Relaxed structures: I4/mmm Dy2O2Te(103) on C2/c MgGeO3(110)

2 cells of Dy2O2Te(103) on 2 of MgGeO3(110), with [010] along [1-12]; the film is strained by +1.1% and −0.9% in the plane and −0.2% along its normal. The learned potential PET-MAD placed the film on the substrate, for up to three pairs of terminations. DFT then relaxed up to 6 Å on each side of the interface, with the rest of the substrate held and the rest of the film rigid, and the same atoms of each slab alone.

The interface (32 Dy, 24 Ge, 24 Mg, 104 O and 16 Te atoms), relaxed in r2SCAN+rVV10:
200
Lattice="4.2784 6.4606 0 -6.0122 6.4606 0 0 0 56" pbc="T T F"
O -1.575 6.324 7.195
O 3.57 6.324 7.195
O -2.164 3.426 7.826
O -3.031 9.886 7.826
Mg -1.411 1.532 7.854
Mg -2.278 7.993 7.854
Ge -1.489 4.982 8.218
Ge -2.356 11.442 8.218
O -3.998 7.484 8.555
O 1.147 7.484 8.555
O 0.236 4.701 8.804
O -0.631 11.161 8.804
Mg 1.354 2.863 8.982
Mg 0.487 9.323 8.982
O -0.392 1.97 9.489
O -1.259 8.431 9.489
Ge -4.068 6.108 9.58
Ge 1.077 6.108 9.58
O -2.378 5.46 9.78
O 2.767 5.461 9.78
O -3.716 9.283 10.796
O 1.429 9.283 10.796
Ge -1.157 2.24 10.992
Ge -2.024 8.701 10.992
O -4.782 6.398 11.114
O 0.363 6.398 11.114
O -0.29 3.661 11.671
Mg -1.334 5.563 11.737
O -1.157 10.121 11.671
Mg -2.201 12.023 11.737
Ge 1.398 3.405 12.242
O -2.126 7.452 12.19
O 3.02 7.452 12.19
Ge 0.531 9.865 12.242
O -2.995 4.865 12.652
O 2.15 4.865 12.652
Mg -3.887 6.662 12.949
Mg 1.258 6.662 12.949
O 1.306 2.096 13.376
O 0.439 8.557 13.376
O -0.495 5.879 13.702
O -1.362 12.339 13.702
Mg -0.448 1.313 14.129
Mg -1.314 7.774 14.129
O -1.339 3.11 14.425
O -2.206 9.57 14.425
Ge -0.589 4.582 14.861
O -3.068 6.976 14.866
O 2.077 6.976 14.866
Ge -1.456 11.042 14.861
Mg -3.887 8.858 15.278
Mg 1.258 8.858 15.278
O 1.113 4.308 15.417
O 0.246 10.769 15.417
O 0.444 1.504 15.939
O -0.423 7.965 15.939
Ge -3.162 5.743 16.093
Ge 1.983 5.743 16.093
O -1.46 5.173 16.333
O -2.327 11.633 16.333
O -2.007 2.424 17.194
O -2.874 8.884 17.194
Ge -0.305 1.853 17.434
Ge -1.172 8.314 17.434
O -3.912 6.092 17.588
O 1.233 6.092 17.588
O 0.565 3.288 18.11
O -0.302 9.749 18.11
Mg -0.447 5.199 18.249
Mg -1.314 11.659 18.249
O -0.4 0.62 18.661
O -1.266 7.081 18.661
Ge -3.745 9.475 18.666
Ge 1.4 9.475 18.666
O -2.128 4.487 19.102
O -2.995 10.947 19.102
Mg -3.02 6.283 19.398
Mg 2.125 6.283 19.398
O -3.839 8.178 19.825
O 1.306 8.178 19.825
O -4.774 5.5 20.152
O 0.372 5.5 20.152
Mg 0.419 0.935 20.578
Mg -0.447 7.395 20.578
O -1.354 9.173 20.83
O -0.488 2.731 20.852
Ge 0.283 4.186 21.291
O -2.204 6.592 21.324
Ge -0.603 10.636 21.262
O 2.928 6.607 21.352
O -3.186 3.911 21.829
Mg -3.007 8.493 21.77
Mg 2.12 8.477 21.764
O 1.967 3.947 21.872
O 0.424 7.61 22.431
O -4.699 7.652 22.391
Ge -2.287 5.322 22.496
Ge 2.827 5.372 22.571
O -1.493 11.224 22.704
O -0.601 4.757 22.76
O -1.111 2.115 23.706
O -1.997 8.58 23.709
Ge 0.608 1.51 23.92
Ge -0.328 7.913 23.949
O -3.053 5.585 23.997
O 2.124 5.645 24.108
Mg -0.516 11.262 24.462
O 1.454 2.951 24.624
O 0.552 9.37 24.613
Mg 0.386 4.782 24.66
O -5.519 6.613 24.95
O -0.451 6.572 25.038
Ge -2.041 2.592 25.182
Ge -2.849 9.182 25.24
O -1.962 10.619 25.619
Mg -2.232 5.982 25.708
O -1.224 4.024 25.772
Mg 3.134 6.035 25.877
O -2.926 7.773 26.198
O 2.077 7.729 26.261
O -2.982 5.393 27.451
O -0.845 8.762 27.737
Te 1.95 4.454 28.027
Dy -1.188 4.225 28.273
Dy 0.896 7.545 28.266
Dy -2.579 7.556 28.377
Dy -0.407 10.742 28.377
Te 0.193 0.998 28.503
O -0.85 6.297 28.962
O 1.354 9.587 29.025
O -0.752 3.948 30.441
O 1.345 7.218 30.445
Te -1.7 9.309 31.041
Dy 1.001 2.759 31.101
Dy 3.136 6.031 31.086
Dy -2.49 2.798 31.208
Te -3.679 5.946 31.195
Dy -0.358 5.999 31.17
O 1.414 4.829 31.837
O -0.734 1.605 31.876
O 1.473 2.455 33.256
O 3.612 5.685 33.256
Dy -2.77 7.718 33.922
Dy -0.631 10.948 33.922
Dy -0.255 1.278 34.01
Te -1.511 4.494 33.971
Dy 1.884 4.508 34.01
Te 0.628 7.724 33.971
O -4.501 6.543 34.678
O -2.362 9.774 34.678
O -2.311 7.391 36.083
O -0.172 10.621 36.083
Dy -2.681 2.963 36.749
Dy -0.542 6.193 36.749
Te 0.717 2.969 36.798
Dy -4.039 6.214 36.837
Te 2.857 6.2 36.798
Dy -1.9 9.444 36.837
O -2.272 5.018 37.505
O -0.133 8.249 37.505
O -2.221 2.636 38.91
O -0.082 5.866 38.91
Dy -0.452 1.438 39.576
Dy 1.687 4.668 39.576
Te -3.066 7.905 39.625
Te -0.927 11.135 39.625
Dy -1.81 4.689 39.665
Dy 0.329 7.919 39.665
O -0.044 3.494 40.332
O 2.096 6.724 40.332
O 0.007 1.111 41.737
O 2.146 4.341 41.737
Dy -4.236 6.374 42.403
Dy -2.097 9.604 42.403
Dy 0.418 3.164 42.492
Te -0.838 6.38 42.452
Dy 2.558 6.395 42.492
Te 1.302 9.611 42.452
O -3.827 8.429 43.159
O -1.688 11.66 43.159
O -3.77 6.053 44.548
O -1.631 9.283 44.548
Dy -1.997 4.862 45.15
Dy 0.142 8.092 45.15
Te -0.73 1.633 45.306
Te 1.409 4.864 45.306
Dy -3.373 8.113 45.347
Dy -1.234 11.344 45.347
O -1.564 6.902 45.905
O 0.575 10.132 45.905
O -1.557 4.566 47.356
O 0.582 7.796 47.356
Dy -1.174 6.637 48.021
Dy 0.966 9.867 48.021
Dy 0.174 3.417 48.072
Te -4.516 6.536 48.137
Dy 2.313 6.647 48.072
Te -2.377 9.767 48.137
O -1.551 2.237 48.799
O 0.588 5.467 48.799

The strained slab of I4/mmm Dy2O2Te(103) alone (32 Dy, 32 O and 16 Te atoms), relaxed in r2SCAN+rVV10:
80
Lattice="4.2784 6.4606 0 -6.0122 6.4606 0 0 0 34.56" pbc="T T F"
O -2.923 5.417 6.697
O -0.783 8.647 6.698
Te 0.017 1.153 7.345
Te 2.156 4.383 7.345
Dy -2.508 7.461 7.419
Dy -0.369 10.692 7.42
Dy -1.161 4.248 7.466
Dy 0.978 7.478 7.466
O -0.782 6.321 8.142
O 1.358 9.551 8.141
O -0.781 3.992 9.585
O 1.358 7.223 9.585
Dy 1.022 2.784 10.137
Dy 3.162 6.015 10.137
Te -3.747 6.023 10.182
Te -1.609 9.252 10.182
Dy -2.487 2.799 10.336
Dy -0.347 6.029 10.337
O -0.713 1.611 10.937
O 1.427 4.841 10.937
O 1.484 2.466 12.328
O 3.623 5.696 12.328
Te -1.5 4.505 13.042
Dy -2.76 7.728 12.994
Te 0.639 7.735 13.042
Dy -0.62 10.959 12.994
Dy -0.244 1.289 13.082
Dy 1.895 4.519 13.082
O -4.49 6.554 13.75
O -2.351 9.784 13.75
O -2.3 7.401 15.155
O -0.161 10.632 15.155
Dy -2.67 2.973 15.821
Dy -0.531 6.204 15.821
Te 0.728 2.98 15.87
Dy -4.028 6.224 15.909
Te 2.867 6.21 15.87
Dy -1.889 9.455 15.909
O -2.262 5.029 16.577
O -0.122 8.259 16.577
O -2.211 2.646 17.982
O -0.071 5.877 17.982
Dy -0.442 1.448 18.648
Dy 1.698 4.679 18.648
Dy -1.799 4.699 18.736
Te -3.055 7.916 18.697
Dy 0.34 7.93 18.736
Te -0.916 11.146 18.697
O -0.033 3.504 19.404
O 2.106 6.734 19.404
O 0.018 1.121 20.809
O 2.157 4.352 20.809
Dy -4.225 6.384 21.475
Te -0.827 6.391 21.524
Dy -2.086 9.614 21.475
Te 1.312 9.621 21.524
Dy 0.429 3.175 21.563
Dy 2.568 6.405 21.563
O -3.817 8.44 22.231
O -1.677 11.67 22.231
O -3.759 6.063 23.62
O -1.62 9.293 23.62
Dy -1.986 4.872 24.221
Dy 0.153 8.103 24.221
Te -0.72 1.644 24.378
Te 1.42 4.874 24.378
Dy -3.362 8.124 24.419
Dy -1.223 11.354 24.419
O -1.553 6.912 24.977
O 0.586 10.142 24.977
O -1.546 4.577 26.428
O 0.593 7.807 26.428
Dy 0.185 3.427 27.144
Dy -1.163 6.647 27.093
Dy 2.324 6.657 27.144
Dy 0.976 9.877 27.093
Te -4.505 6.547 27.209
Te -2.366 9.777 27.209
O -1.541 2.247 27.871
O 0.599 5.478 27.871
